Relaxed surfaces of Co2PdSe4 (Fd-3m)

Miller indices refer to the conventional cell with roughly a = 10.1 Å. A slab's termination, or an adsorbate's site, needn't be the most stable one. Unless it was free, the lattice is the bulk crystal's, which may come from another functional.

A (111) slab with C added as an adsorbate (1 C, 16 Co, 8 Pd and 32 Se atoms), relaxed in RPBE with the first 41 atoms held:
57
Lattice="7.2284 0 0 0 12.52 0 0 0 26.084" pbc="T T F"
Se 5.581 7.436 6.808
Se 1.836 1.357 7.116
Se 5.064 0.707 7.207
Se 0.155 10.872 7.248
Se 3.046 3.643 7.288
Se 2.198 6.866 7.255
Se 7.211 4.443 7.383
Se 3.907 10.304 7.379
Co 7.145 0.534 7.996
Co 0.083 6.629 7.958
Co 5.901 9.336 7.958
Pd 5.349 2.974 8.084
Pd 1.725 9.155 8.065
Co 1.86 5.003 8.779
Co 5.224 11.588 8.883
Pd 5.263 7.255 9.454
Pd 1.867 1.019 9.611
Se 0.19 6.185 10.324
Se 3.354 6.034 10.39
Se 5.487 9.632 10.358
Se 6.971 12.485 10.388
Se 1.779 3.35 10.484
Se 3.798 12.423 10.543
Se 5.382 3.119 10.611
Se 1.853 9.402 10.597
Co 7.189 4.171 11.745
Co 1.789 7.291 11.738
Co 5.403 1.056 11.846
Co 3.575 4.175 11.838
Co 0.026 10.415 11.759
Co 3.641 10.452 11.825
Se 1.768 5.227 12.973
Se 0.184 8.444 13.041
Se 5.467 11.465 12.987
Se 5.394 4.997 13.1
Se 6.968 2.313 13.194
Se 3.357 8.381 13.196
Se 1.873 11.235 13.226
Se 3.805 2.162 13.26
Pd 5.481 7.327 13.973
Pd 1.649 1.091 14.13
Co 1.634 9.336 14.704
Co 5.516 3.364 14.823
Pd 1.709 5.303 15.505
Pd 5.097 11.482 15.52
Co 3.651 1.83 15.611
Co 3.654 8.186 15.575
Co 2.331 11.504 15.751
C 3.529 9.98 15.917
Se 3.666 3.993 16.232
Se 0.251 10.518 16.19
Se 5.741 1.436 16.286
Se 6.678 4.746 16.298
Se 1.635 7.64 16.375
Se 5.505 7.244 16.465
Se 1.828 1.053 16.653
Se 3.71 10.897 17.573

A (111) slab with C added as an adsorbate (1 C, 16 Co, 8 Pd and 32 Se atoms), relaxed in RPBE with the first 41 atoms held:
57
Lattice="7.2284 0 0 0 12.52 0 0 0 26.084" pbc="T T F"
Se 5.581 7.436 6.808
Se 1.836 1.357 7.116
Se 5.064 0.707 7.207
Se 0.155 10.872 7.248
Se 3.046 3.643 7.288
Se 2.198 6.866 7.255
Se 7.211 4.443 7.383
Se 3.907 10.304 7.379
Co 7.145 0.534 7.996
Co 0.083 6.629 7.958
Co 5.901 9.336 7.958
Pd 5.349 2.974 8.084
Pd 1.725 9.155 8.065
Co 1.86 5.003 8.779
Co 5.224 11.588 8.883
Pd 5.263 7.255 9.454
Pd 1.867 1.019 9.611
Se 0.19 6.185 10.324
Se 3.354 6.034 10.39
Se 5.487 9.632 10.358
Se 6.971 12.485 10.388
Se 1.779 3.35 10.484
Se 3.798 12.423 10.543
Se 5.382 3.119 10.611
Se 1.853 9.402 10.597
Co 7.189 4.171 11.745
Co 1.789 7.291 11.738
Co 5.403 1.056 11.846
Co 3.575 4.175 11.838
Co 0.026 10.415 11.759
Co 3.641 10.452 11.825
Se 1.768 5.227 12.973
Se 0.184 8.444 13.041
Se 5.467 11.465 12.987
Se 5.394 4.997 13.1
Se 6.968 2.313 13.194
Se 3.357 8.381 13.196
Se 1.873 11.235 13.226
Se 3.805 2.162 13.26
Pd 5.481 7.327 13.973
Pd 1.649 1.091 14.13
Co 1.574 9.278 14.689
Co 5.503 3.327 14.803
Pd 1.812 5.339 15.544
Co 3.422 7.757 15.533
Pd 5.312 11.574 15.522
Co 2.294 11.496 15.625
Co 3.758 1.662 15.654
C 5.369 4.759 16.218
Se 0.293 10.53 16.237
Se 5.848 1.297 16.31
Se 1.34 7.585 16.3
Se 5.239 6.699 16.416
Se 3.722 9.896 16.359
Se 3.644 3.828 16.461
Se 7.089 4.02 16.58
Se 1.972 0.878 16.752

A (111) slab (16 Co, 8 Pd and 32 Se atoms), relaxed in RPBE with the first 41 atoms held:
56
Lattice="7.2284 0 0 0 12.52 0 0 0 26.084" pbc="T T F"
Se 5.581 7.436 6.808
Se 1.836 1.357 7.116
Se 5.064 0.707 7.207
Se 0.155 10.872 7.248
Se 3.046 3.643 7.288
Se 2.198 6.866 7.255
Se 7.211 4.443 7.383
Se 3.907 10.304 7.379
Co 7.145 0.534 7.996
Co 0.083 6.629 7.958
Co 5.901 9.336 7.958
Pd 5.349 2.974 8.084
Pd 1.725 9.155 8.065
Co 1.86 5.003 8.779
Co 5.224 11.588 8.883
Pd 5.263 7.255 9.454
Pd 1.867 1.019 9.611
Se 0.19 6.185 10.324
Se 3.354 6.034 10.39
Se 5.487 9.632 10.358
Se 6.971 12.485 10.388
Se 1.779 3.35 10.484
Se 3.798 12.423 10.543
Se 5.382 3.119 10.611
Se 1.853 9.402 10.597
Co 7.189 4.171 11.745
Co 1.789 7.291 11.738
Co 5.403 1.056 11.846
Co 3.575 4.175 11.838
Co 0.026 10.415 11.759
Co 3.641 10.452 11.825
Se 1.768 5.227 12.973
Se 0.184 8.444 13.041
Se 5.467 11.465 12.987
Se 5.394 4.997 13.1
Se 6.968 2.313 13.194
Se 3.357 8.381 13.196
Se 1.873 11.235 13.226
Se 3.805 2.162 13.26
Pd 5.481 7.327 13.973
Pd 1.649 1.091 14.13
Co 1.607 9.278 14.702
Co 5.477 3.344 14.804
Pd 1.742 5.375 15.502
Pd 5.339 11.706 15.519
Co 3.698 1.725 15.624
Co 3.532 7.816 15.587
Co 2.282 11.531 15.626
Se 3.607 3.909 16.205
Se 0.289 10.561 16.206
Se 5.815 1.477 16.324
Se 6.665 4.708 16.29
Se 3.764 9.999 16.345
Se 1.452 7.638 16.379
Se 5.452 6.997 16.466
Se 1.971 0.913 16.777

A (111) slab with N added as an adsorbate (16 Co, 1 N, 8 Pd and 32 Se atoms), relaxed in RPBE with the first 41 atoms held:
57
Lattice="7.2284 0 0 0 12.52 0 0 0 26.084" pbc="T T F"
Se 5.581 7.436 6.808
Se 1.836 1.357 7.116
Se 5.064 0.707 7.207
Se 0.155 10.872 7.248
Se 3.046 3.643 7.288
Se 2.198 6.866 7.255
Se 7.211 4.443 7.383
Se 3.907 10.304 7.379
Co 7.145 0.534 7.996
Co 0.083 6.629 7.958
Co 5.901 9.336 7.958
Pd 5.349 2.974 8.084
Pd 1.725 9.155 8.065
Co 1.86 5.003 8.779
Co 5.224 11.588 8.883
Pd 5.263 7.255 9.454
Pd 1.867 1.019 9.611
Se 0.19 6.185 10.324
Se 3.354 6.034 10.39
Se 5.487 9.632 10.358
Se 6.971 12.485 10.388
Se 1.779 3.35 10.484
Se 3.798 12.423 10.543
Se 5.382 3.119 10.611
Se 1.853 9.402 10.597
Co 7.189 4.171 11.745
Co 1.789 7.291 11.738
Co 5.403 1.056 11.846
Co 3.575 4.175 11.838
Co 0.026 10.415 11.759
Co 3.641 10.452 11.825
Se 1.768 5.227 12.973
Se 0.184 8.444 13.041
Se 5.467 11.465 12.987
Se 5.394 4.997 13.1
Se 6.968 2.313 13.194
Se 3.357 8.381 13.196
Se 1.873 11.235 13.226
Se 3.805 2.162 13.26
Pd 5.481 7.327 13.973
Pd 1.649 1.091 14.13
Co 1.663 9.325 14.715
Co 5.423 3.285 14.794
Pd 1.758 5.402 15.503
Pd 5.372 11.701 15.531
Co 3.499 7.753 15.581
Co 2.399 11.683 15.709
Co 3.63 1.612 15.754
Se 3.642 3.917 16.236
Se 0.376 10.666 16.217
Se 6.668 4.659 16.275
Se 3.787 9.951 16.256
Se 5.804 1.458 16.381
Se 1.417 7.671 16.382
Se 1.433 1.905 16.538
Se 5.413 6.937 16.452
N 2.649 0.486 16.876

A (111) slab with N added as an adsorbate (16 Co, 1 N, 8 Pd and 32 Se atoms), relaxed in RPBE with the first 41 atoms held:
57
Lattice="7.2284 0 0 0 12.52 0 0 0 26.084" pbc="T T F"
Se 5.581 7.436 6.808
Se 1.836 1.357 7.116
Se 5.064 0.707 7.207
Se 0.155 10.872 7.248
Se 3.046 3.643 7.288
Se 2.198 6.866 7.255
Se 7.211 4.443 7.383
Se 3.907 10.304 7.379
Co 7.145 0.534 7.996
Co 0.083 6.629 7.958
Co 5.901 9.336 7.958
Pd 5.349 2.974 8.084
Pd 1.725 9.155 8.065
Co 1.86 5.003 8.779
Co 5.224 11.588 8.883
Pd 5.263 7.255 9.454
Pd 1.867 1.019 9.611
Se 0.19 6.185 10.324
Se 3.354 6.034 10.39
Se 5.487 9.632 10.358
Se 6.971 12.485 10.388
Se 1.779 3.35 10.484
Se 3.798 12.423 10.543
Se 5.382 3.119 10.611
Se 1.853 9.402 10.597
Co 7.189 4.171 11.745
Co 1.789 7.291 11.738
Co 5.403 1.056 11.846
Co 3.575 4.175 11.838
Co 0.026 10.415 11.759
Co 3.641 10.452 11.825
Se 1.768 5.227 12.973
Se 0.184 8.444 13.041
Se 5.467 11.465 12.987
Se 5.394 4.997 13.1
Se 6.968 2.313 13.194
Se 3.357 8.381 13.196
Se 1.873 11.235 13.226
Se 3.805 2.162 13.26
Pd 5.481 7.327 13.973
Pd 1.649 1.091 14.13
Co 1.593 9.322 14.673
Co 5.55 3.306 14.817
Pd 1.934 5.43 15.528
Pd 5.385 11.685 15.511
Co 3.733 1.682 15.606
Co 2.326 11.552 15.62
Co 3.573 7.837 15.683
Se 0.335 10.575 16.216
Se 5.84 1.435 16.334
Se 3.712 3.849 16.254
Se 6.986 4.437 16.29
Se 1.442 7.704 16.334
Se 5.916 6.777 16.38
Se 3.8 10.029 16.37
Se 2.007 0.918 16.788
N 4.177 6.603 16.804

A (111) slab with H added as an adsorbate (16 Co, 1 H, 8 Pd and 32 Se atoms), relaxed in RPBE with the first 41 atoms held:
57
Lattice="7.2284 0 0 0 12.52 0 0 0 26.084" pbc="T T F"
Se 5.581 7.436 6.808
Se 1.836 1.357 7.116
Se 5.064 0.707 7.207
Se 0.155 10.872 7.248
Se 3.046 3.643 7.288
Se 2.198 6.866 7.255
Se 7.211 4.443 7.383
Se 3.907 10.304 7.379
Co 7.145 0.534 7.996
Co 0.083 6.629 7.958
Co 5.901 9.336 7.958
Pd 5.349 2.974 8.084
Pd 1.725 9.155 8.065
Co 1.86 5.003 8.779
Co 5.224 11.588 8.883
Pd 5.263 7.255 9.454
Pd 1.867 1.019 9.611
Se 0.19 6.185 10.324
Se 3.354 6.034 10.39
Se 5.487 9.632 10.358
Se 6.971 12.485 10.388
Se 1.779 3.35 10.484
Se 3.798 12.423 10.543
Se 5.382 3.119 10.611
Se 1.853 9.402 10.597
Co 7.189 4.171 11.745
Co 1.789 7.291 11.738
Co 5.403 1.056 11.846
Co 3.575 4.175 11.838
Co 0.026 10.415 11.759
Co 3.641 10.452 11.825
Se 1.768 5.227 12.973
Se 0.184 8.444 13.041
Se 5.467 11.465 12.987
Se 5.394 4.997 13.1
Se 6.968 2.313 13.194
Se 3.357 8.381 13.196
Se 1.873 11.235 13.226
Se 3.805 2.162 13.26
Pd 5.481 7.327 13.973
Pd 1.649 1.091 14.13
Co 1.45 9.383 14.667
Co 5.709 3.242 14.903
Co 3.364 8.111 15.549
Pd 5.339 11.66 15.509
Co 3.756 1.681 15.576
Co 2.266 11.572 15.643
Pd 2.391 5.515 15.653
Se 1.274 7.649 16.243
Se 5.85 1.362 16.337
Se 0.352 4.085 16.272
Se 4.711 6.569 16.274
Se 0.272 10.611 16.257
Se 4.008 3.771 16.472
Se 3.737 10.109 16.477
Se 2.048 0.957 16.816
H 6.873 5.092 17.113

A (111) slab with H added as an adsorbate (16 Co, 1 H, 8 Pd and 32 Se atoms), relaxed in RPBE with the first 41 atoms held:
57
Lattice="7.2284 0 0 0 12.52 0 0 0 26.084" pbc="T T F"
Se 5.581 7.436 6.808
Se 1.836 1.357 7.116
Se 5.064 0.707 7.207
Se 0.155 10.872 7.248
Se 3.046 3.643 7.288
Se 2.198 6.866 7.255
Se 7.211 4.443 7.383
Se 3.907 10.304 7.379
Co 7.145 0.534 7.996
Co 0.083 6.629 7.958
Co 5.901 9.336 7.958
Pd 5.349 2.974 8.084
Pd 1.725 9.155 8.065
Co 1.86 5.003 8.779
Co 5.224 11.588 8.883
Pd 5.263 7.255 9.454
Pd 1.867 1.019 9.611
Se 0.19 6.185 10.324
Se 3.354 6.034 10.39
Se 5.487 9.632 10.358
Se 6.971 12.485 10.388
Se 1.779 3.35 10.484
Se 3.798 12.423 10.543
Se 5.382 3.119 10.611
Se 1.853 9.402 10.597
Co 7.189 4.171 11.745
Co 1.789 7.291 11.738
Co 5.403 1.056 11.846
Co 3.575 4.175 11.838
Co 0.026 10.415 11.759
Co 3.641 10.452 11.825
Se 1.768 5.227 12.973
Se 0.184 8.444 13.041
Se 5.467 11.465 12.987
Se 5.394 4.997 13.1
Se 6.968 2.313 13.194
Se 3.357 8.381 13.196
Se 1.873 11.235 13.226
Se 3.805 2.162 13.26
Pd 5.481 7.327 13.973
Pd 1.649 1.091 14.13
Co 1.61 9.293 14.696
Co 5.477 3.318 14.813
Pd 1.628 5.487 15.527
Pd 5.377 11.744 15.525
Co 3.73 1.608 15.633
Co 3.523 7.835 15.595
Co 2.321 11.53 15.619
Se 3.492 3.859 16.063
Se 0.314 10.584 16.212
Se 6.641 4.698 16.328
Se 3.815 10.015 16.336
Se 5.833 1.506 16.397
Se 1.463 7.724 16.44
Se 5.434 6.996 16.466
Se 1.981 0.883 16.786
H 3.927 4.048 17.485
